Relaxed crystal structures

SrNiSb (P-6m2), relaxed in r2SCAN:
{"group": "P-6m2", "cell": {"a": 4.329, "c": 4.681}, "sites": [["Sr", "1a", 0, 0, 0], ["Ni", "1d", "1/3", "2/3", 0.5], ["Sb", "1f", "2/3", "1/3", 0.5]]}

BaNiSb (P-6m2), relaxed in r2SCAN:
{"group": "P-6m2", "cell": {"a": 4.4, "c": 5.021}, "sites": [["Ba", "1a", 0, 0, 0], ["Ni", "1d", "1/3", "2/3", 0.5], ["Sb", "1f", "2/3", "1/3", 0.5]]}

LuNiPb (F-43m), relaxed in r2SCAN:
{"group": "F-43m", "cell": {"a": 6.371}, "sites": [["Lu", "4b", 0.5, 0.5, 0.5], ["Ni", "4c", 0.25, 0.25, 0.25], ["Pb", "4a", 0, 0, 0]]}

CaNiBi (F-43m), relaxed in r2SCAN:
{"group": "F-43m", "cell": {"a": 6.528}, "sites": [["Ca", "4b", 0.5, 0.5, 0.5], ["Ni", "4c", 0.25, 0.25, 0.25], ["Bi", "4a", 0, 0, 0]]}

LaNiPb (P-6m2), relaxed in r2SCAN:
{"group": "P-6m2", "cell": {"a": 4.621, "c": 3.992}, "sites": [["La", "1a", 0, 0, 0], ["Ni", "1d", "1/3", "2/3", 0.5], ["Pb", "1f", "2/3", "1/3", 0.5]]}

AcNiPb (P-6m2), relaxed in r2SCAN:
{"group": "P-6m2", "cell": {"a": 4.547, "c": 4.568}, "sites": [["Ac", "1a", 0, 0, 0], ["Ni", "1d", "1/3", "2/3", 0.5], ["Pb", "1f", "2/3", "1/3", 0.5]]}

LaNiSn (P-6m2), relaxed in r2SCAN:
{"group": "P-6m2", "cell": {"a": 4.518, "c": 4.069}, "sites": [["La", "1a", 0, 0, 0], ["Ni", "1d", "1/3", "2/3", 0.5], ["Sn", "1f", "2/3", "1/3", 0.5]]}

LaNiPb (I41md), relaxed in r2SCAN:
{"group": "I4_1md", "cell": {"a": 4.284, "c": 16.427}, "sites": [["La", "4a", 0, 0, 0], ["Ni", "4a", 0, 0, 0.5653], ["Pb", "4a", 0, 0, 0.4072]]}

SrNiSb (P63/mmc), relaxed in r2SCAN:
{"group": "P6_3/mmc", "cell": {"a": 4.336, "c": 9.331}, "sites": [["Sr", "2a", 0, 0, 0], ["Ni", "2c", "1/3", "2/3", 0.25], ["Sb", "2d", "1/3", "2/3", 0.75]]}

AcNiSn (I41md), relaxed in r2SCAN:
{"group": "I4_1md", "cell": {"a": 4.547, "c": 15.253}, "sites": [["Ac", "4a", 0, 0, 0], ["Ni", "4a", 0, 0, 0.5903], ["Sn", "4a", 0, 0, 0.4205]]}

SrNiSb (Pnma), relaxed in r2SCAN:
{"group": "Pnma", "cell": {"a": 7.744, "b": 4.597, "c": 7.722}, "sites": [["Sr", "4c", -0.0136, 0.25, 0.6941], ["Ni", "4c", 0.1729, 0.25, 0.0811], ["Sb", "4c", 0.3131, 0.25, 0.4084]]}

SrNiSb (I41md), relaxed in r2SCAN:
{"group": "I4_1md", "cell": {"a": 4.454, "c": 15.029}, "sites": [["Sr", "4a", 0, 0, 0], ["Ni", "4a", 0, 0, 0.5865], ["Sb", "4a", 0, 0, 0.4186]]}
